Relaxed structures: Cmcm InBr(110) on C2/c BiO2(11-1)

3 cells of InBr(110) on 2 of BiO2(11-1), with [1-10] along [1-10]; the film is strained by +3.6% and −2.7% in the plane and +0.4% along its normal. The learned potential PET-MAD placed the film on the substrate, for up to three pairs of terminations. DFT then relaxed up to 6 Å on each side of the interface, with the rest of the substrate held and the rest of the film rigid, and the same atoms of each slab alone.

The interface (40 Bi, 36 Br, 36 In and 80 O atoms), relaxed in r2SCAN+rVV10:
192
Lattice="6.6965 0 0 0.5475 13.3417 0 0 0 57.6" pbc="T T F"
O 3.958 3.484 6.627
O 0.883 10.155 6.627
Bi 6.08 3.845 6.814
Bi 3.005 10.516 6.814
O 6.036 5.941 7.025
O 2.962 12.612 7.025
O 1.191 3.727 8.381
O 4.813 10.397 8.381
Bi 3.251 3.611 8.546
O 3.41 5.747 8.485
Bi 6.873 10.282 8.546
O 7.032 12.418 8.485
Bi 1.599 0.109 8.697
Bi 5.221 6.78 8.697
O 5.392 3.583 8.807
O 2.317 10.254 8.807
O 3.152 1.493 8.901
O 6.774 8.164 8.901
O 0.214 1.305 9.662
O 3.836 7.976 9.662
Bi 0.166 3.35 10.416
O 5.926 5.838 10.366
Bi 3.788 10.021 10.416
O 2.852 12.509 10.366
Bi 5.12 0.085 10.493
Bi 2.046 6.756 10.493
O 2.899 4.09 10.602
O 6.521 10.761 10.602
O 5.043 2.141 11.217
O 1.968 8.812 11.217
O 1.921 1.859 11.994
O 5.543 8.529 11.994
O 3.353 6.521 12.251
O 6.975 13.192 12.251
Bi 3.62 3.129 12.365
Bi 5.431 6.465 12.365
Bi 0.545 9.8 12.365
Bi 2.356 13.135 12.365
O 0.812 6.409 12.48
O 4.434 13.079 12.48
O 5.322 4.383 12.722
O 2.248 11.054 12.722
O 2.2 4.149 13.495
O 5.822 10.82 13.495
O 4.249 2.13 14.119
O 1.175 8.8 14.119
Bi 2.146 6.215 14.197
Bi 5.768 12.886 14.197
Bi 0.39 2.961 14.301
Bi 4.012 9.632 14.301
O 1.361 0.376 14.379
O 4.983 7.047 14.379
O 0.335 5.027 15.003
O 3.957 11.698 15.003
O 3.91 4.793 15.776
O 0.835 11.464 15.776
O 1.724 2.768 16.018
O 5.346 9.439 16.018
Bi 3.801 2.712 16.133
Bi 5.612 6.047 16.133
Bi 0.727 9.383 16.133
Bi 2.537 12.718 16.133
O 5.878 2.655 16.248
O 2.804 9.326 16.248
O 3.692 0.63 16.49
O 0.618 7.301 16.49
O 0.571 0.396 17.263
O 4.192 7.067 17.263
O 6.242 5.047 17.887
O 3.167 11.718 17.887
Bi 0.516 2.462 17.965
Bi 4.138 9.133 17.965
O 3.353 3.294 18.147
Bi 2.382 5.879 18.069
O 6.975 9.965 18.147
Bi 6.004 12.55 18.069
O 5.402 1.274 18.771
O 2.327 7.945 18.771
O 2.28 1.04 19.544
O 5.902 7.711 19.544
O 3.716 5.686 19.787
O 0.641 12.357 19.787
Bi 3.973 2.297 19.857
Bi 5.791 5.631 19.917
Bi 0.894 8.956 19.901
Bi 2.707 12.303 19.884
O 1.166 5.551 20.032
O 4.784 12.186 20.032
O 5.646 3.556 20.32
O 2.567 10.225 20.312
O 2.551 3.28 21.035
O 6.228 9.97 21.122
O 4.664 1.25 21.558
O 1.496 7.967 21.711
Bi 2.522 5.336 21.773
Bi 4.331 8.896 21.838
Bi 6.126 12.055 21.75
Bi 0.772 2.179 21.917
O 5.383 6.231 21.94
O 2.255 12.88 21.858
O 0.778 4.199 22.701
O 4.307 10.914 22.679
O 4.049 3.995 23.238
O 2.172 1.639 23.524
Bi 4.27 1.976 23.472
O 5.679 8.576 23.517
Bi 5.876 5.268 23.74
Bi 1.082 8.595 23.678
Bi 3 12.233 23.702
O 3.168 8.437 23.822
O 1.174 10.684 23.768
O 5.038 13.247 23.949
O 6.278 1.986 24.037
O 1.031 6.649 24.491
Bi 4.601 8.777 25.422
Bi 1.798 2.736 25.472
O 3.889 2.017 25.565
In 5.625 0.538 25.807
O 5.181 6.843 25.77
O 7.064 9.052 25.769
In 7.151 11.17 25.873
O 0.895 1.156 26.447
In 0.418 7.035 26.54
Br 2.886 11.358 27.068
Br 2.651 7.544 27.717
Br 2.637 3.679 28.065
Br 5.106 0.781 28.502
In 1.536 0.785 28.649
Br 6.186 5.714 28.674
Br 6.027 9.934 28.771
In 1.981 10.054 30.02
In 2.1 5.529 30.264
In 4.57 7.872 30.693
In 4.529 12.172 30.691
In 4.55 3.199 30.807
Br 0.676 3.238 31.787
Br 0.703 12.155 31.841
Br 0.642 7.849 31.875
Br 4.014 1.106 33.1
Br 4.197 5.553 33.1
Br 4.379 10 33.1
In 0.16 1.107 34.137
In 0.343 5.554 34.137
In 0.525 10.001 34.137
In 2.736 3.277 35.01
In 2.919 7.724 35.01
In 3.101 12.171 35.01
Br 5.579 3.288 36.04
Br 5.761 7.736 36.04
Br 5.944 12.183 36.04
Br 2.415 1.106 37.337
Br 2.597 5.553 37.337
Br 2.78 10 37.337
In 5.257 1.107 38.374
In 5.44 5.554 38.374
In 5.622 10.001 38.374
In 1.136 3.277 39.247
In 1.319 7.724 39.247
In 1.501 12.171 39.247
Br 3.979 3.288 40.277
Br 4.161 7.736 40.277
Br 4.344 12.183 40.277
Br 0.815 1.106 41.574
Br 0.997 5.553 41.574
Br 1.18 10 41.574
In 3.657 1.107 42.611
In 3.84 5.554 42.611
In 4.022 10.001 42.611
In 6.233 3.277 43.484
In 6.415 7.724 43.484
In 6.598 12.171 43.484
Br 2.379 3.288 44.514
Br 2.562 7.736 44.514
Br 2.744 12.183 44.514
Br 5.912 1.106 45.811
Br 6.094 5.553 45.811
Br 6.277 10 45.811
In 2.033 1.098 46.743
In 2.215 5.545 46.743
In 2.398 9.993 46.743
In 4.488 3.294 47.946
In 4.671 7.741 47.946
In 4.853 12.189 47.946
Br 0.774 3.302 48.895
Br 0.957 7.749 48.895
Br 1.139 12.196 48.895
Br 4.24 1.124 50.103
Br 4.423 5.571 50.103
Br 4.605 10.019 50.103
In 0.342 1.088 50.983
In 0.525 5.535 50.983
In 0.707 9.982 50.983

The strained slab of Cmcm InBr(110) alone (36 Br and 36 In atoms), relaxed in r2SCAN+rVV10:
72
Lattice="6.6965 0 0 0.5475 13.3417 0 0 0 38.4" pbc="T T F"
In 6.007 3.323 7.082
In 6.197 7.766 7.082
In 6.372 12.216 7.083
Br 2.108 3.291 7.921
Br 2.295 7.735 7.923
Br 2.473 12.185 7.921
Br 5.602 1.103 9.139
Br 5.785 5.549 9.141
Br 5.969 9.995 9.141
In 1.892 1.109 10.07
In 2.075 5.554 10.074
In 2.252 10.003 10.075
In 4.34 3.308 11.263
In 4.521 7.757 11.261
In 4.702 12.203 11.264
Br 0.449 3.304 12.184
Br 0.631 7.751 12.183
Br 0.812 12.199 12.184
Br 3.972 1.119 13.488
Br 4.154 5.567 13.488
Br 4.337 10.014 13.488
In 0.118 1.12 14.524
In 0.3 5.568 14.524
In 0.483 10.015 14.524
In 2.693 3.291 15.398
In 2.876 7.738 15.398
In 3.058 12.185 15.398
Br 5.536 3.302 16.427
Br 5.719 7.749 16.427
Br 5.901 12.196 16.427
Br 2.372 1.119 17.725
Br 2.554 5.567 17.725
Br 2.737 10.014 17.725
In 5.215 1.12 18.762
In 5.397 5.568 18.762
In 5.58 10.015 18.762
In 1.094 3.291 19.635
In 1.276 7.738 19.635
In 1.459 12.185 19.635
Br 3.936 3.302 20.665
Br 4.119 7.749 20.665
Br 4.301 12.196 20.665
Br 0.772 1.119 21.962
Br 0.955 5.567 21.962
Br 1.137 10.014 21.962
In 3.615 1.12 22.999
In 3.797 5.568 22.999
In 3.98 10.015 22.999
In 6.19 3.291 23.872
In 6.373 7.738 23.872
In 6.555 12.185 23.872
Br 2.337 3.302 24.902
Br 2.519 7.749 24.902
Br 2.702 12.196 24.902
Br 5.869 1.119 26.199
Br 6.051 5.567 26.199
Br 6.234 10.014 26.199
In 1.99 1.112 27.131
In 2.173 5.559 27.131
In 2.355 10.006 27.131
In 4.446 3.308 28.334
In 4.628 7.755 28.334
In 4.811 12.202 28.334
Br 0.732 3.315 29.282
Br 0.914 7.763 29.282
Br 1.097 12.21 29.282
Br 4.197 1.138 30.491
Br 4.38 5.585 30.491
Br 4.563 10.032 30.491
In 0.3 1.101 31.371
In 0.482 5.549 31.371
In 0.665 9.996 31.371

The interface (40 Bi, 36 Br, 36 In and 80 O atoms), relaxed in r2SCAN+rVV10:
192
Lattice="6.6965 0 0 0.5475 13.3417 0 0 0 57.6" pbc="T T F"
O 3.958 3.484 6.599
O 0.883 10.155 6.599
Bi 6.08 3.845 6.786
Bi 3.005 10.516 6.786
O 6.036 5.941 6.997
O 2.962 12.612 6.997
O 1.191 3.727 8.352
O 4.813 10.397 8.352
Bi 3.251 3.611 8.518
O 3.41 5.747 8.457
Bi 6.873 10.282 8.518
O 7.032 12.418 8.457
Bi 1.599 0.109 8.669
Bi 5.221 6.78 8.669
O 5.392 3.583 8.779
O 2.317 10.254 8.779
O 3.152 1.493 8.873
O 6.774 8.164 8.873
O 0.214 1.305 9.634
O 3.836 7.976 9.634
O 5.926 5.838 10.337
O 2.852 12.509 10.337
Bi 0.166 3.35 10.388
Bi 3.788 10.021 10.388
Bi 5.12 0.085 10.465
Bi 2.046 6.756 10.465
O 2.899 4.09 10.573
O 6.521 10.761 10.573
O 5.043 2.141 11.189
O 1.968 8.812 11.189
O 1.921 1.859 11.966
O 5.543 8.529 11.966
O 3.353 6.521 12.222
O 6.975 13.192 12.222
Bi 3.62 3.129 12.337
Bi 5.431 6.465 12.337
Bi 0.545 9.8 12.337
Bi 2.356 13.135 12.337
O 0.812 6.409 12.451
O 4.434 13.079 12.451
O 5.322 4.383 12.694
O 2.248 11.054 12.694
O 2.2 4.149 13.467
O 5.822 10.82 13.467
O 4.249 2.13 14.091
O 1.175 8.8 14.091
Bi 2.146 6.215 14.169
Bi 5.768 12.886 14.169
Bi 0.39 2.961 14.273
Bi 4.012 9.632 14.273
O 1.361 0.376 14.351
O 4.983 7.047 14.351
O 0.335 5.027 14.975
O 3.957 11.698 14.975
O 3.91 4.793 15.748
O 0.835 11.464 15.748
O 1.724 2.768 15.99
O 5.346 9.439 15.99
Bi 3.801 2.712 16.105
Bi 5.612 6.047 16.105
Bi 0.727 9.383 16.105
Bi 2.537 12.718 16.105
O 5.878 2.655 16.219
O 2.804 9.326 16.219
O 3.692 0.63 16.462
O 0.618 7.301 16.462
O 0.571 0.396 17.235
O 4.192 7.067 17.235
Bi 0.516 2.462 17.937
O 6.242 5.047 17.858
Bi 4.138 9.133 17.937
O 3.167 11.718 17.858
Bi 2.382 5.879 18.041
Bi 6.004 12.55 18.041
O 3.353 3.294 18.119
O 6.975 9.965 18.119
O 5.402 1.274 18.743
O 2.327 7.945 18.743
O 2.28 1.04 19.516
O 5.902 7.711 19.516
O 3.716 5.686 19.758
Bi 2.705 12.297 19.845
O 0.641 12.357 19.758
Bi 3.98 2.295 19.87
Bi 5.785 5.626 19.876
Bi 0.898 8.963 19.86
O 1.175 5.576 20.014
O 4.782 12.259 20.019
O 5.699 3.538 20.218
O 2.601 10.214 20.241
O 2.665 3.287 21.142
O 6.22 9.934 21.096
O 1.584 8.041 21.64
O 4.68 1.415 21.691
Bi 0.712 2.234 21.808
Bi 2.502 5.428 21.753
Bi 4.304 8.868 21.816
Bi 6.123 12.038 21.753
O 2.204 12.79 21.811
O 5.306 6.05 21.883
O 0.802 4.219 22.517
O 4.346 10.852 22.563
O 2.035 1.575 23.483
O 5.616 8.282 23.554
Bi 1.046 8.516 23.645
Bi 2.903 12.037 23.612
Bi 4.13 1.921 23.683
Bi 6.09 5.289 23.704
O 0.886 10.602 23.678
O 4.918 13.156 23.819
O 6.183 2.36 23.934
O 1.195 6.502 23.854
O 3.116 8.742 23.884
O 3.731 3.931 24.088
O 0.854 13.19 25.162
Bi 1.074 1.735 25.43
Bi 4.585 8.428 25.441
O 4.425 6.397 25.584
O 3.626 1.495 25.726
O 0.497 8.777 25.741
In 7.096 10.973 25.794
In 5.398 13.11 25.978
In 3.656 4.549 26.117
Br 1.015 4.878 26.686
Br 2.876 11.144 26.838
In 1.302 7.801 27.672
Br 5.929 1.178 28.072
In 4.267 3.457 28.63
In 6.53 10.411 29.202
Br 2.547 1.751 29.588
Br 2.813 5.697 29.89
Br 2.606 10.297 30.146
Br 5.894 3.723 30.734
Br 6.121 8.171 31.092
Br 6.269 12.47 31.189
In 2.072 3.689 32.135
In 2.254 8.137 32.135
In 2.437 12.584 32.135
In 4.465 1.412 33.008
In 4.647 5.859 33.008
In 4.83 10.307 33.008
Br 0.611 1.424 34.038
Br 0.794 5.871 34.038
Br 0.976 10.318 34.038
Br 4.326 3.688 35.335
Br 4.508 8.136 35.335
Br 4.691 12.583 35.335
In 0.472 3.689 36.372
In 0.654 8.137 36.372
In 0.837 12.584 36.372
In 2.865 1.412 37.245
In 3.048 5.859 37.245
In 3.23 10.307 37.245
Br 5.708 1.424 38.275
Br 5.89 5.871 38.275
Br 6.073 10.318 38.275
Br 2.726 3.688 39.572
Br 2.909 8.136 39.572
Br 3.091 12.583 39.572
In 5.569 3.689 40.609
In 5.751 8.137 40.609
In 5.934 12.584 40.609
In 1.265 1.412 41.482
In 1.448 5.859 41.482
In 1.63 10.307 41.482
Br 4.108 1.424 42.512
Br 4.29 5.871 42.512
Br 4.473 10.318 42.512
Br 1.126 3.688 43.809
Br 1.309 8.136 43.809
Br 1.491 12.583 43.809
In 3.969 3.689 44.846
In 4.151 8.137 44.846
In 4.334 12.584 44.846
In 6.362 1.412 45.719
In 6.545 5.859 45.719
In 6.727 10.307 45.719
Br 2.466 1.454 46.768
Br 2.648 5.901 46.768
Br 2.831 10.348 46.768
Br 6.057 3.702 48.094
Br 6.24 8.15 48.094
Br 6.422 12.597 48.094
In 2.225 3.73 49.325
In 2.407 8.177 49.325
In 2.59 12.625 49.325
In 4.845 1.479 49.899
In 5.027 5.927 49.899
In 5.21 10.374 49.899
Br 0.789 1.531 50.997
Br 0.971 5.978 50.997
Br 1.154 10.425 50.997

The strained slab of Cmcm InBr(110) alone (36 Br and 36 In atoms), relaxed in r2SCAN+rVV10:
72
Lattice="6.6965 0 0 0.5475 13.3417 0 0 0 38.4" pbc="T T F"
Br 0.925 3.669 7.185
Br 1.105 8.116 7.184
Br 1.289 12.563 7.187
In 3.568 3.701 8.258
In 3.748 8.149 8.257
In 3.933 12.596 8.26
In 6.172 1.465 8.812
In 6.353 5.913 8.813
In 6.536 10.358 8.814
Br 2.324 1.483 10.062
Br 2.506 5.931 10.061
Br 2.689 10.378 10.062
Br 5.937 3.722 11.335
Br 6.119 8.168 11.336
Br 6.301 12.615 11.336
In 2.038 3.753 12.405
In 2.221 8.201 12.405
In 2.403 12.648 12.405
In 4.432 1.476 13.278
In 4.614 5.923 13.278
In 4.796 10.371 13.278
Br 0.578 1.488 14.308
Br 0.76 5.935 14.308
Br 0.943 10.382 14.308
Br 4.293 3.752 15.605
Br 4.475 8.2 15.605
Br 4.657 12.647 15.605
In 0.439 3.753 16.642
In 0.621 8.201 16.642
In 0.804 12.648 16.642
In 2.832 1.476 17.515
In 3.014 5.923 17.515
In 3.197 10.371 17.515
Br 5.674 1.488 18.545
Br 5.857 5.935 18.545
Br 6.039 10.382 18.545
Br 2.693 3.752 19.842
Br 2.875 8.2 19.842
Br 3.058 12.647 19.842
In 5.535 3.753 20.879
In 5.718 8.201 20.879
In 5.9 12.648 20.879
In 1.232 1.476 21.752
In 1.414 5.923 21.752
In 1.597 10.371 21.752
Br 4.075 1.488 22.782
Br 4.257 5.935 22.782
Br 4.44 10.382 22.782
Br 1.093 3.752 24.079
Br 1.276 8.2 24.079
Br 1.458 12.647 24.079
In 3.936 3.753 25.116
In 4.118 8.201 25.116
In 4.301 12.648 25.116
In 6.329 1.476 25.989
In 6.511 5.923 25.989
In 6.694 10.371 25.989
Br 2.432 1.518 27.038
Br 2.615 5.965 27.038
Br 2.797 10.412 27.038
Br 6.024 3.767 28.364
Br 6.207 8.214 28.364
Br 6.389 12.661 28.364
In 2.191 3.794 29.595
In 2.374 8.241 29.595
In 2.556 12.689 29.595
In 4.811 1.543 30.169
In 4.994 5.991 30.169
In 5.176 10.438 30.169
Br 0.755 1.595 31.267
Br 0.938 6.042 31.267
Br 1.12 10.489 31.267
